Relaxed structures from a DFT study of As on Al's site in ScAl7N8 (Cm)

They can include metastable forms and reference structures, such as a clean host or a free molecule. Learned potentials proposed many of the starting structures, and made any amorphous part.

A periodic cell (Al55AsN64Sc8, charge -3, atomic moments summing to 0.6 μB), relaxed in r2SCAN:
128
Lattice="-10.0372 -6.3218 -0.0035 10.0372 -6.3218 0.0035 0.0141 -6.3218 10.9645" pbc="T T T"
N -2.927 -9.468 0.031
Al 0.06 -9.509 0.046
N 1.993 -9.515 0.019
Sc -5.036 -9.378 0.029
Sc -0.151 -6.325 0.015
N 2.036 -6.334 0.02
Al 5.038 -6.34 0.05
N 7.004 -6.325 0.029
Sc 10.002 -6.336 0.005
N -2.93 -3.173 0.017
Al 0.042 -3.151 0.04
N 1.951 -3.179 0.002
N -2.449 -6.33 0.07
Al 2.566 -7.903 0.941
Al 2.565 -4.756 0.943
Al 2.53 -11.13 0.956
Al -2.482 -11.044 0.957
N -0.591 -10.99 1.006
N -0.483 -8.066 1.049
Al -7.526 -7.923 0.982
Al -2.378 -7.926 0.98
N 4.458 -7.857 0.983
Al 7.548 -7.928 0.957
N 4.458 -4.85 0.993
Al -2.377 -4.723 0.968
N -0.604 -1.673 1.011
N -5.683 -4.821 1.139
N -0.494 -4.59 1.052
N -5.787 -8.13 1.262
Al -4.995 -11.076 2.769
N -3.075 -11.074 2.773
Al 0.014 -11.062 2.767
N 1.91 -11.072 2.781
N -8.166 -7.913 2.812
Al -4.971 -7.915 2.802
N -3.045 -7.885 2.783
Al 0.099 -7.938 2.779
N 1.999 -7.929 2.79
Al 5.045 -7.91 2.759
N 6.961 -7.904 2.778
Al 10.033 -7.918 2.78
Al -4.957 -4.81 2.779
N -3.045 -4.773 2.775
Al 0.097 -4.712 2.779
N 1.999 -4.726 2.791
N -0.61 -9.49 3.567
N -5.636 -6.346 3.602
N 4.449 -6.339 3.61
N -0.623 -3.171 3.575
Al 2.513 -12.66 3.655
Al -2.485 -12.647 3.686
N -0.567 -12.645 3.688
Al -7.411 -9.46 3.666
N -5.501 -9.497 3.736
Al -2.493 -9.481 3.652
Al 2.608 -9.519 3.665
N 4.52 -9.534 3.662
Al 7.541 -9.499 3.655
Al -2.387 -6.328 3.667
N -0.465 -6.326 3.685
Al 2.572 -6.326 3.672
Sc 0.018 -15.803 5.495
N -2.982 -12.642 5.511
Al 0.035 -12.646 5.517
N 1.978 -12.645 5.512
Al 5.088 -9.557 5.466
N -7.963 -9.466 5.492
N -2.984 -9.456 5.507
Sc 0.009 -9.48 5.495
N 2.068 -9.506 5.482
N 7.034 -9.506 5.508
Al -4.935 -9.428 5.513
Sc -4.97 -6.314 5.495
N -2.901 -6.316 5.493
Al 0.086 -6.316 5.538
N 2.043 -6.318 5.534
Sc -5.08 -12.629 5.634
Al -2.472 -14.21 6.439
Al 2.574 -14.229 6.437
Al -2.457 -11.072 6.431
Al 2.567 -11.06 6.436
N -5.573 -10.83 6.432
N 4.453 -8.14 6.361
Al -2.433 -7.877 6.443
N -0.589 -14.136 6.466
N -0.572 -11.154 6.46
Al 7.599 -11.077 6.451
Al -7.43 -11.015 6.465
N 4.45 -11.002 6.486
N -5.582 -7.945 6.47
Al 2.593 -7.947 6.452
N -0.56 -7.798 6.48
N -0.563 -4.834 6.484
Al 5.045 -7.99 8.127
N -3.074 -14.238 8.248
Al 0.046 -14.202 8.226
N 1.943 -14.203 8.237
Al 5.05 -14.198 8.238
Al -10.007 -11.068 8.245
Al 0.047 -11.078 8.224
N 1.95 -11.078 8.237
N -8.133 -11.042 8.243
Al -4.98 -10.992 8.228
N -3.038 -11.028 8.218
N -3.07 -7.903 8.245
Al 0.026 -7.89 8.243
N 1.896 -7.928 8.232
N -5.753 -12.677 8.307
Al 5.041 -11.033 8.259
N 6.962 -11.038 8.258
N -0.574 -12.64 8.969
N 4.374 -9.477 9.02
N -5.668 -9.396 8.979
N -0.637 -6.318 9.022
Al 2.517 -15.797 9.127
Al -7.445 -12.65 9.072
Al 7.525 -12.637 9.141
Al 2.504 -9.482 9.133
Al -2.436 -15.783 9.173
N -0.521 -15.794 9.16
Al -2.479 -12.623 9.162
Al 2.563 -12.642 9.171
N 4.495 -12.623 9.161
Al -2.434 -9.49 9.153
N -0.525 -9.484 9.152
As -5.092 -12.291 10.45
Sc -5.014 -9.634 10.913
N -8.016 -12.687 10.952

A periodic cell (Al27AsN32Sc4, charge -3, atomic moments summing to 0.6 μB), relaxed in r2SCAN:
64
Lattice="-5.0116 6.3218 5.4805 5.0116 6.3218 -5.4805 -5.0257 6.3218 -5.484" pbc="T T T"
Al 0.007 11.04 -8.17
N -0.616 9.45 -7.423
Al -2.479 9.446 -7.308
Al -2.426 12.639 -7.287
N -0.524 12.652 -7.286
Sc 0.023 9.389 -5.483
N 2.112 9.45 -5.469
Al -4.932 9.451 -5.465
N -3.025 9.48 -5.479
N -2.933 12.647 -5.465
Al -4.989 15.835 -5.506
N -3.08 15.785 -5.51
Sc -5.016 12.641 -5.374
As 0.334 5.856 -5.017
Al -2.426 11.053 -4.564
N -0.549 11.139 -4.568
Al -2.424 14.247 -4.574
N -5.581 14.396 -4.575
Al -2.528 7.864 -4.533
Al 2.691 7.93 -4.524
N -5.574 10.888 -4.547
N -5.515 17.278 -4.457
N -5.464 8.024 -4.429
N -0.739 8.008 -4.339
N -3.039 11.041 -2.751
Al -4.977 11.063 -2.759
Al 0.069 11.051 -2.808
Al -4.978 14.255 -2.816
N -3.042 14.255 -2.762
N 2.024 4.722 -2.652
Al 0.087 4.766 -2.675
Al 0.07 7.839 -2.735
Al -4.954 7.928 -2.679
N -3.074 7.898 -2.666
N 1.993 7.879 -2.727
N -3.134 4.731 -2.634
N -5.691 12.673 -2.363
N -0.527 12.635 -2.1
N -5.636 9.499 -1.932
Al -7.444 12.642 -1.889
Al -2.406 12.654 -1.909
N -0.489 3.112 -1.779
Al -2.399 3.158 -1.819
Al -2.473 6.31 -1.811
N -0.585 6.317 -1.844
Al -7.509 9.486 -1.845
Al -2.385 9.478 -1.836
N -0.487 9.506 -1.842
N -2.362 12.717 -0.067
Sc -0.142 12.654 -0.058
Al -4.947 6.333 0.023
N -2.991 6.314 0.043
N -2.853 9.48 -0.012
Sc -4.951 9.628 -0.009
N -8.001 12.631 -0.045
Al -2.413 4.701 0.947
N -5.558 7.847 0.916
Al -2.415 7.929 0.946
Al -2.423 11.087 0.942
Al -7.658 11.057 0.965
N -5.906 10.841 1.3
N -3.068 4.707 2.722
Al -4.953 7.912 2.681
N -3.08 7.926 2.725

A periodic cell (Al55AsN64Sc8, charge -3, atomic moments summing to 0.6 μB), relaxed in r2SCAN:
128
Lattice="-10.0372 -6.3218 -0.0035 10.0372 -6.3218 0.0035 0.0141 -6.3218 10.9645" pbc="T T T"
N -2.883 -9.519 0.004
Al 0.008 -9.49 0.031
N 2.024 -6.319 0.003
Al 5.025 -6.31 0.04
N 6.991 -6.332 0.022
N -2.935 -3.172 0.015
Al 0.013 -3.158 0.02
As -4.701 -6.8 0.406
Al 2.497 -11.069 0.938
Al 2.53 -7.892 0.928
Al 7.55 -7.923 0.949
Al 2.542 -4.747 0.926
Al -2.471 -11.062 0.952
N -0.586 -10.995 1.001
N -0.529 -8.047 1.04
Al -7.646 -7.925 0.961
Al -2.442 -7.902 0.952
N 4.426 -7.798 0.986
N 4.437 -4.821 0.982
Al -2.374 -4.714 0.963
N -0.599 -1.661 0.994
N -5.765 -4.594 1.104
N -0.495 -4.584 1.052
N -5.903 -8.137 1.261
Al -5.003 -11.065 2.749
Al -4.972 -4.813 2.701
N -3.083 -11.082 2.766
Al 0.009 -11.064 2.764
N 1.89 -11.069 2.777
N -8.2 -7.915 2.805
Al -4.943 -7.861 2.769
N -3.014 -7.917 2.827
Al 0.068 -7.941 2.766
N 1.975 -7.927 2.774
Al 5.03 -7.907 2.752
N 6.95 -7.903 2.764
Al 10.005 -7.921 2.778
N -3.051 -4.774 2.762
Al 0.081 -4.71 2.776
N 1.984 -4.72 2.778
Al 2.491 -12.654 3.638
N -0.61 -9.501 3.571
Al 2.61 -9.516 3.645
N -5.667 -6.325 3.577
N 4.426 -6.328 3.579
N -0.649 -3.171 3.569
Al -2.488 -12.651 3.675
N -0.578 -12.646 3.681
Al -7.424 -9.455 3.652
N -5.511 -9.474 3.699
Al -2.488 -9.501 3.664
N 4.523 -9.513 3.677
Al 7.512 -9.504 3.651
Al -2.398 -6.334 3.664
N -0.475 -6.324 3.679
Al 2.545 -6.325 3.653
N -2.981 -12.649 5.5
Al 0.023 -12.648 5.509
N 1.97 -12.645 5.503
N -7.967 -9.473 5.476
N -3.007 -9.48 5.515
Sc 0.016 -9.481 5.489
N 2.078 -9.495 5.474
Al 5.066 -9.521 5.492
N 7.016 -9.503 5.506
Al -4.956 -9.444 5.49
Sc -4.999 -6.316 5.474
N -2.928 -6.324 5.487
Al 0.066 -6.325 5.525
N 2.023 -6.325 5.517
Sc 0.008 -3.17 5.48
Sc -5.069 -12.647 5.561
Al -2.477 -14.221 6.43
Al 2.568 -14.235 6.42
N -0.59 -14.146 6.447
Al -2.472 -11.08 6.434
Al 2.565 -11.056 6.421
Al 7.577 -11.083 6.436
Al -7.455 -11.031 6.442
N -5.589 -10.877 6.401
N 4.456 -8.085 6.432
Al -2.458 -7.888 6.434
N -0.587 -11.152 6.451
N 4.443 -10.995 6.475
N -5.587 -7.967 6.467
Al 2.589 -7.939 6.45
N -0.582 -7.805 6.47
N -0.584 -4.843 6.468
Al -4.996 -14.223 8.227
N -3.063 -14.241 8.235
Al 0.062 -14.219 8.201
N 1.961 -14.215 8.221
N -3.077 -11.05 8.234
Al 0.059 -11.077 8.205
N 1.956 -11.071 8.222
N -8.15 -11.046 8.22
Al -5.008 -11.032 8.171
Al 5.034 -11.039 8.242
N 6.951 -11.049 8.242
Al -5.003 -7.917 8.236
N -3.087 -7.92 8.243
Al 0.014 -7.893 8.23
N 1.89 -7.919 8.226
Al 0.015 -4.753 8.228
N -5.717 -12.615 8.62
N -0.534 -12.65 8.925
N -5.66 -9.479 9.004
N 4.376 -9.485 9.018
N -0.652 -6.323 9.012
Al -2.433 -15.796 9.148
N -0.526 -15.799 9.13
Al 2.501 -15.812 9.12
Al -7.455 -12.64 9.08
Al -2.429 -12.642 9.096
N 4.487 -12.641 9.149
Al 7.508 -12.644 9.131
Al -2.45 -9.501 9.149
N -0.541 -9.493 9.134
Al 2.504 -9.477 9.123
Al 2.552 -12.643 9.158
Sc -4.979 -15.718 10.944
N -7.994 -12.657 10.936
N -2.371 -12.587 10.934
Sc 10.022 -12.643 10.949
N 1.925 -9.499 10.944
N 1.944 -15.798 10.952
Sc -0.154 -12.642 10.96
Sc -5.025 -9.514 10.958

A periodic cell (Al55AsN64Sc8, charge -1, atomic moments summing to 0.6 μB), relaxed in r2SCAN:
128
Lattice="-10.0372 -6.3218 -0.0035 10.0372 -6.3218 0.0035 0.0141 -6.3218 10.9645" pbc="T T T"
N -2.969 -9.455 0.017
Al 0.05 -9.499 0.023
N 1.984 -9.493 0.004
Sc -5.058 -9.449 0.011
N 2.039 -6.326 0.002
Al 5.03 -6.325 0.032
N 6.992 -6.323 0.022
Sc -5.054 -3.205 0.01
N -2.967 -3.189 0.016
N 1.979 -3.162 0.001
Al 0.049 -3.15 0.021
As -4.918 -6.352 0.392
Al -2.486 -11.039 0.946
Al 2.526 -7.883 0.938
Al 7.552 -7.928 0.948
Al 2.524 -4.768 0.938
Al 2.445 -11.085 0.953
N -0.597 -10.978 0.99
N -0.477 -8.061 1.034
Al -7.604 -7.897 0.955
Al -2.35 -7.917 0.959
N 4.431 -7.826 0.984
N 4.429 -4.827 0.985
Al -2.346 -4.724 0.959
N -0.475 -4.584 1.037
N -0.596 -1.669 0.99
N -5.769 -7.892 1.136
N -5.747 -4.788 1.111
Al -4.995 -11.077 2.75
N -3.084 -11.074 2.759
Al -0.001 -11.051 2.761
N 1.896 -11.059 2.778
N -8.149 -7.915 2.78
Al -4.965 -7.881 2.803
N -3.055 -7.892 2.758
Al 0.078 -7.935 2.773
N 1.978 -7.923 2.778
Al 5.043 -7.895 2.752
N 6.954 -7.896 2.762
Al 10.031 -7.92 2.767
Al -4.964 -4.776 2.795
N -3.056 -4.758 2.755
Al 0.078 -4.713 2.775
N 1.978 -4.726 2.779
Al -2.503 -9.485 3.648
N -0.627 -9.486 3.561
N -5.654 -6.326 3.583
N 4.417 -6.326 3.559
N -0.63 -3.164 3.563
Al -2.464 -12.646 3.666
N -0.553 -12.645 3.671
Al 2.492 -12.648 3.653
Al -7.447 -9.472 3.662
N -5.529 -9.477 3.673
Al 2.591 -9.5 3.662
N 4.508 -9.5 3.668
Al 7.532 -9.487 3.651
Al -2.412 -6.324 3.656
N -0.493 -6.324 3.669
Al 2.536 -6.325 3.656
N -2.963 -12.646 5.49
Al 0.027 -12.646 5.512
N 1.981 -12.647 5.507
Sc 5.029 -12.646 5.507
N -7.966 -9.478 5.478
Al -4.968 -9.465 5.501
N -3.022 -9.477 5.499
Sc 0.005 -9.479 5.485
N 2.072 -9.494 5.479
Al 5.067 -9.507 5.501
N 7.014 -9.493 5.502
N -2.94 -6.324 5.479
Al 0.051 -6.324 5.522
N 2.007 -6.324 5.51
Sc 4.995 -6.324 5.521
Sc 0.005 -3.169 5.485
Al -2.466 -14.214 6.43
Al 2.565 -14.241 6.428
Al -2.465 -11.078 6.43
Al 2.565 -11.052 6.427
Al 7.575 -11.08 6.435
Al -7.468 -11.04 6.434
N -5.594 -10.919 6.423
N 4.444 -8.052 6.425
Al -2.462 -7.889 6.432
Al 2.569 -7.931 6.436
N -0.582 -14.143 6.455
N -0.581 -11.149 6.454
N 4.446 -10.98 6.48
N -5.591 -7.99 6.477
N -0.586 -7.807 6.469
N -0.587 -4.841 6.47
N -3.067 -14.231 8.24
Al 0.069 -14.22 8.207
N 1.969 -14.226 8.232
N -8.135 -11.057 8.223
Al -4.99 -11.059 8.188
N -3.067 -11.059 8.239
Al 0.069 -11.073 8.207
N 1.969 -11.068 8.231
Al 5.045 -11.041 8.245
N 6.956 -11.044 8.248
Al -4.992 -7.927 8.242
N -3.081 -7.925 8.244
Al 0.017 -7.894 8.228
N 1.903 -7.915 8.225
Al 5.047 -7.911 8.192
Al 0.016 -4.754 8.229
N -5.671 -12.644 8.778
N -0.523 -12.647 8.933
N -5.632 -9.497 9.032
N 4.403 -9.472 9.035
N -0.646 -6.324 9.011
Al -2.443 -15.787 9.15
N -0.525 -15.8 9.148
Al 2.52 -15.82 9.117
Al -7.468 -12.647 9.084
Al -2.408 -12.644 9.103
Al 7.513 -12.646 9.125
Al -2.442 -9.503 9.149
N -0.525 -9.492 9.147
Al 2.518 -9.474 9.116
Al 2.563 -12.647 9.154
N 4.496 -12.646 9.15
N -8.004 -12.651 10.939
Sc 10 -12.645 10.948
N -2.367 -12.64 10.961
Sc -0.124 -12.644 10.954

A periodic cell (Al27AsN32Sc4, charge +2), relaxed in HSE06:
64
Lattice="-5.0116 6.3218 5.4805 5.0116 6.3218 -5.4805 -5.0257 6.3218 -5.484" pbc="T T T"
Al 0.019 11.055 -8.22
N -0.63 9.493 -7.407
Al -2.521 9.481 -7.321
Al -2.439 12.642 -7.302
N -0.527 12.641 -7.305
Al -2.52 15.803 -7.323
N -2.946 6.321 -5.483
N 1.873 6.322 -5.466
Al -4.998 9.488 -5.461
N -3.035 9.477 -5.464
Sc -0.008 9.524 -5.493
N 2.048 9.486 -5.485
N -2.973 12.642 -5.486
Al -4.997 15.797 -5.461
N -3.034 15.807 -5.466
As 0.027 6.314 -5.446
N -0.563 7.747 -4.545
Al -2.518 7.89 -4.544
N -5.611 7.981 -4.51
Al 2.559 7.965 -4.514
N -5.606 10.979 -4.483
Al -2.475 11.082 -4.545
N -0.589 11.153 -4.49
Al -2.475 14.202 -4.544
N -5.607 14.306 -4.483
N -5.614 17.302 -4.511
N -3.076 4.726 -2.739
Al 0.047 4.767 -2.702
N 1.937 4.754 -2.73
Al -4.992 7.907 -2.737
N -3.075 7.915 -2.74
Al 0.047 7.873 -2.702
N 1.937 7.886 -2.731
Al -4.971 10.993 -2.745
N -3.083 11.046 -2.722
Al 0.026 11.082 -2.731
N -3.084 14.238 -2.722
Al -4.972 14.292 -2.746
N -0.628 6.32 -1.95
N -5.641 9.469 -1.927
Al -2.504 12.642 -1.895
N -0.636 12.643 -1.912
Al -2.437 3.167 -1.83
N -0.52 3.173 -1.842
Al -2.519 6.321 -1.844
Al -2.436 9.473 -1.83
N -0.52 9.468 -1.843
Al -7.507 12.643 -1.828
N -5.526 12.643 -1.728
Al -4.983 6.321 0.027
N -3.029 6.319 0.013
Sc -0.012 6.321 -0.001
Sc -5.018 9.439 -0.013
N -2.963 9.475 -0.005
Sc -10.022 12.641 -0.003
Al -2.468 4.735 0.945
Al -2.469 7.904 0.945
Al -7.532 11.073 0.937
N -5.578 11.209 0.938
N -5.602 7.811 0.99
Al -2.455 10.998 0.966
Al -4.986 7.882 2.748
N -3.068 4.758 2.763
N -3.069 7.883 2.764

A periodic cell (Al27AsN32Sc4, charge +1, net moment 1 μB), relaxed in HSE06:
64
Lattice="-5.0116 6.3218 5.4805 5.0116 6.3218 -5.4805 -5.0257 6.3218 -5.484" pbc="T T T"
Al 0.025 11.052 -8.207
N -0.627 9.482 -7.411
Al -2.514 9.468 -7.321
Al -2.436 12.642 -7.287
N -0.524 12.642 -7.296
Al -4.982 9.454 -5.472
N -3.018 9.464 -5.46
Sc -0.019 9.484 -5.483
N 2.036 9.465 -5.479
N -2.975 12.642 -5.475
Al -4.982 15.831 -5.472
N -3.018 15.82 -5.46
As 0.023 6.32 -5.402
N 1.964 6.32 -5.407
Sc -5.045 12.642 -5.438
Al -2.499 7.878 -4.527
Al 2.569 7.947 -4.496
N -5.592 7.969 -4.497
N -5.616 10.922 -4.547
Al -2.475 11.079 -4.542
N -0.592 11.146 -4.506
Al -2.475 14.205 -4.542
N -5.616 14.363 -4.547
N -5.592 17.315 -4.497
N -0.563 7.78 -4.433
Al -4.994 11.002 -2.803
Al -4.994 14.282 -2.803
N -3.073 4.729 -2.721
N 1.95 4.75 -2.701
Al -4.987 7.91 -2.727
N -3.073 7.911 -2.721
N 1.95 7.89 -2.701
N -3.087 11.044 -2.727
Al 0.011 11.08 -2.743
N -3.087 14.24 -2.727
Al 0.055 4.757 -2.65
Al 0.056 7.883 -2.65
N -5.636 12.642 -2.15
N -0.614 6.32 -1.896
N -5.638 9.48 -1.931
Al -7.495 12.642 -1.897
Al -2.527 12.642 -1.868
N -0.646 12.642 -1.924
N -0.53 3.148 -1.826
Al -2.446 3.155 -1.82
Al -2.507 6.32 -1.827
Al -7.526 9.494 -1.84
Al -2.447 9.485 -1.82
N -0.53 9.492 -1.826
Al -4.981 6.32 0.03
N -3.028 6.32 0.021
Sc -5.031 9.478 -0.003
N -2.976 9.497 0.001
Sc -10.009 12.642 -0.014
N -7.928 12.642 -0.029
Al -2.472 4.716 0.937
Al -2.472 7.924 0.937
N -5.604 7.816 0.975
Al -2.442 11.015 0.985
Al -7.511 11.084 0.953
N -5.574 11.182 1.048
N -3.103 4.736 2.742
Al -5 7.881 2.737
N -3.103 7.904 2.742

A periodic cell (Al27AsN32Sc4), relaxed in HSE06:
64
Lattice="-5.0116 6.3218 5.4805 5.0116 6.3218 -5.4805 -5.0257 6.3218 -5.484" pbc="T T T"
Al 0.035 11.026 -8.173
N -0.638 9.465 -7.379
Al -2.526 9.49 -7.331
Al -2.457 12.642 -7.328
N -0.544 12.642 -7.312
Al -2.526 15.794 -7.33
N 2.668 6.322 -5.465
Sc -0.016 9.442 -5.465
Al -4.976 9.521 -5.462
N -3.048 9.513 -5.481
N 2.058 9.456 -5.472
N -2.959 12.642 -5.495
Al -4.978 15.763 -5.464
N -3.051 15.771 -5.482
As -0.039 6.314 -5.431
N -0.746 7.778 -4.486
Al -2.639 7.883 -4.541
Al 2.678 7.925 -4.532
N -5.613 10.996 -4.496
Al -2.473 11.083 -4.541
N -0.588 11.127 -4.529
Al -2.473 14.201 -4.541
N -5.614 14.288 -4.497
N -5.482 17.211 -4.451
N -5.482 8.075 -4.449
N 1.926 4.757 -2.759
N 1.927 7.884 -2.758
Al 0.045 11.061 -2.771
N -3.088 4.718 -2.682
Al 0.007 4.764 -2.732
Al -4.976 7.937 -2.693
N -3.086 7.922 -2.684
Al 0.008 7.875 -2.734
Al -5.014 11.047 -2.733
N -3.092 11.071 -2.715
Al -5.014 14.238 -2.733
N -3.092 14.213 -2.715
N -0.523 12.642 -2.04
N -0.625 6.32 -1.932
N -5.649 9.498 -1.898
Al -2.446 3.143 -1.817
N -0.528 3.164 -1.836
Al -2.516 6.32 -1.832
Al -2.446 9.497 -1.818
N -0.529 9.475 -1.838
Al -7.596 12.642 -1.832
N -5.693 12.643 -1.841
Al -2.397 12.642 -1.847
Al -4.997 6.32 0.018
N -3.043 6.321 0.019
Sc 0.003 6.32 -0.003
Sc -5.027 9.52 0.017
N -2.953 9.508 0.008
N -8.078 12.642 -0.011
Sc -0.178 12.643 -0.005
Al -2.47 4.721 0.937
Al -2.47 7.92 0.937
Al -2.334 11.04 0.947
Al -7.654 11.078 0.941
N -5.6 7.836 0.951
N -5.764 11.178 1
N -3.08 4.723 2.736
Al -4.967 7.902 2.71
N -3.081 7.918 2.735

A periodic cell (Al27AsN32Sc4, charge -1, net moment 1 μB), relaxed in HSE06:
64
Lattice="-5.0116 6.3218 5.4805 5.0116 6.3218 -5.4805 -5.0257 6.3218 -5.484" pbc="T T T"
Al 0.02 11.029 -8.156
N -0.658 9.462 -7.394
Al -2.538 9.49 -7.33
Al -2.464 12.648 -7.319
N -0.553 12.643 -7.301
Al -2.537 15.802 -7.318
N -3.056 6.337 -5.488
N 2.607 6.344 -5.46
Sc 4.84 6.336 -5.482
Sc -0.017 9.421 -5.456
Al -4.982 9.508 -5.461
N -3.065 9.514 -5.49
N 2.069 9.463 -5.464
Sc -5.019 12.641 -5.466
N -2.957 12.648 -5.487
N -3.066 15.786 -5.47
Al -4.988 15.786 -5.448
Al -2.457 11.073 -4.554
Al -2.557 7.898 -4.523
Al 2.649 7.938 -4.514
N -5.613 10.979 -4.507
N -0.58 11.146 -4.532
Al -2.467 14.218 -4.544
N -5.61 14.303 -4.503
N -0.735 7.955 -4.369
N -5.508 8.066 -4.446
N -5.497 17.242 -4.438
N 1.916 4.764 -2.758
Al 0.031 11.061 -2.77
N -3.106 4.724 -2.662
Al -0.009 4.775 -2.72
Al -4.987 7.931 -2.694
N -3.105 7.92 -2.667
Al 0.006 7.899 -2.718
N 1.931 7.889 -2.731
Al -5.003 11.028 -2.739
N -3.072 11.061 -2.736
Al -5.025 14.244 -2.743
N -3.095 14.22 -2.715
N -5.717 12.632 -1.979
N -0.536 12.652 -2.031
N -0.625 6.328 -1.901
N -5.671 9.486 -1.915
Al -2.405 12.64 -1.86
Al -2.45 3.149 -1.806
N -0.537 3.162 -1.826
Al -2.514 6.327 -1.82
Al -2.431 9.493 -1.818
N -0.522 9.506 -1.79
Al -7.596 12.651 -1.839
As -4.931 12.344 -0.158
Al -4.998 6.333 0.027
N -3.043 6.324 0.03
N -2.921 9.495 0.014
Sc -5 9.563 -0.009
Al -2.469 4.72 0.944
N -5.599 7.854 0.946
Al -2.465 7.92 0.941
Al -2.349 11.041 0.946
Al -7.653 11.09 0.96
N -5.799 11.128 1.06
N -3.096 4.726 2.74
Al -4.981 7.914 2.703
N -3.098 7.924 2.732

A periodic cell (Al27AsN32Sc4, charge -2), relaxed in HSE06:
64
Lattice="-5.0116 6.3218 5.4805 5.0116 6.3218 -5.4805 -5.0257 6.3218 -5.484" pbc="T T T"
Al 0.02 11.02 -8.137
N -0.668 9.448 -7.396
Al -2.543 9.482 -7.336
Al -2.47 12.638 -7.312
N -0.565 12.63 -7.296
Al -2.546 15.8 -7.321
N -3.039 6.348 -5.493
N 2.597 6.312 -5.471
N 2.082 9.44 -5.462
Al -5 9.491 -5.473
N -3.098 9.514 -5.517
N -2.952 12.645 -5.481
N -3.047 15.801 -5.461
Sc -0.022 9.357 -5.438
Sc -5.017 12.625 -5.434
Al -4.967 15.805 -5.423
Al -2.428 11.044 -4.577
N -0.553 11.155 -4.564
Al -2.448 14.223 -4.55
Al -2.588 7.924 -4.495
Al 2.64 7.911 -4.52
N -5.509 8.032 -4.457
N -5.613 10.945 -4.512
N -5.597 14.317 -4.519
N -5.494 17.252 -4.415
N -0.86 8.194 -4.187
N 1.919 4.761 -2.757
N -3.043 11.036 -2.772
Al 0.019 11.051 -2.788
Al -5.028 14.24 -2.754
N -3.101 4.721 -2.657
Al -0.005 4.783 -2.722
Al -5.015 7.914 -2.689
Al -0.003 7.923 -2.67
N 1.924 7.877 -2.73
Al -4.991 11.017 -2.725
N -3.091 14.21 -2.722
N -3.153 7.901 -2.628
N -5.738 12.63 -2.119
N -0.537 12.654 -2.046
N -0.617 6.329 -1.872
N -5.696 9.467 -1.937
Al -2.402 12.616 -1.88
Al -7.581 12.653 -1.859
Al -2.451 3.139 -1.807
N -0.545 3.157 -1.833
Al -2.509 6.325 -1.811
Al -2.408 9.476 -1.832
N -0.501 9.539 -1.73
As -4.838 12.289 -0.288
Al -4.986 6.341 0.023
N -3.028 6.313 0.038
N -2.9 9.48 0.008
Sc -4.98 9.61 -0.042
Sc -0.159 12.635 -0.017
N -5.588 7.869 0.93
Al -2.454 7.917 0.938
Al -2.345 11.018 0.945
Al -2.466 4.701 0.95
Al -7.6 11.11 0.965
N -5.758 11.142 1.073
N -3.11 4.719 2.738
Al -4.987 7.919 2.684
N -3.109 7.925 2.72

A periodic cell (Al27AsN32Sc4, charge -3, net moment 1 μB), relaxed in HSE06:
64
Lattice="-5.0116 6.3218 5.4805 5.0116 6.3218 -5.4805 -5.0257 6.3218 -5.484" pbc="T T T"
Al 0.006 11.035 -8.129
N -0.684 9.459 -7.413
Al -2.546 9.467 -7.322
Al -2.472 12.642 -7.292
N -0.573 12.642 -7.283
Al -2.546 15.817 -7.321
Sc -0.003 9.245 -5.472
N 2.089 9.433 -5.457
N -3.07 9.481 -5.493
N -2.949 12.642 -5.467
N -3.068 15.803 -5.491
N 2.603 6.32 -5.411
Al -4.974 9.454 -5.446
Sc -5.021 12.642 -5.376
Al -4.973 15.83 -5.445
Al -2.411 11.033 -4.585
N -0.539 11.102 -4.593
Al -2.411 14.249 -4.585
Al -2.571 7.88 -4.484
Al 2.657 7.922 -4.493
N -5.617 10.913 -4.546
N -5.617 14.371 -4.547
N -5.492 8.016 -4.416
N -5.492 17.267 -4.415
N -0.825 8.073 -4.19
Al -4.995 11.009 -2.781
N -3.045 11.017 -2.794
Al -0.003 11.047 -2.807
Al -4.997 14.275 -2.782
N -3.047 14.265 -2.793
N 1.929 4.756 -2.71
N 1.929 7.884 -2.71
N -3.136 4.739 -2.613
Al 0.001 4.74 -2.645
Al -5.006 7.927 -2.649
N -3.137 7.901 -2.612
Al 0.001 7.901 -2.644
N -5.79 12.643 -2.342
N -0.584 12.642 -2.06
N -5.696 9.503 -1.933
Al -7.591 12.642 -1.883
Al -2.474 12.641 -1.865
N -0.525 3.102 -1.755
Al -2.427 3.152 -1.812
Al -2.496 6.32 -1.789
N -0.601 6.32 -1.815
Al -2.426 9.487 -1.813
N -0.523 9.539 -1.752
As -4.736 12.639 -0.628
Al -4.975 6.321 0.023
N -2.922 9.529 0.023
Sc -5.014 9.717 0.008
N -8.043 12.642 -0.021
Sc -0.171 12.641 -0.026
N -3.02 6.32 0.053
Al -2.471 4.694 0.942
N -5.551 7.861 0.888
Al -2.471 7.945 0.941
Al -2.354 11.039 0.987
Al -7.58 11.084 0.997
N -5.831 10.899 1.285
N -3.134 4.713 2.725
Al -5.014 7.915 2.673
N -3.133 7.928 2.724
